Relaxed structures from a DFT study of gaseous TaHF; name: fluorohydridotantalum

They can include metastable forms and fragments. An ion may have rearranged or come apart. Learned potentials proposed many of the starting structures.

The neutral form of TaHF (1 F, 1 H and 1 Ta atoms, quartet), relaxed in ωB97X-D3(BJ):
3
pbc="F F F"
Ta -0.047 -0.484 0.082
H 1.604 0.119 0.542
F -1.557 0.365 -0.624

The cation of TaHF (1 F, 1 H and 1 Ta atoms, charge +1, triplet), relaxed in ωB97X-D3(BJ):
3
pbc="F F F"
Ta -0.056 -0.627 0.299
H 1.372 0.349 0.289
F -1.316 0.278 -0.587

The anion of TaHF (1 F, 1 H and 1 Ta atoms, charge -1, triplet), relaxed in ωB97X-D3(BJ):
3
pbc="F F F"
Ta 0.019 -0.308 -0.125
H 1.695 -0.077 0.706
F -1.714 0.385 -0.581
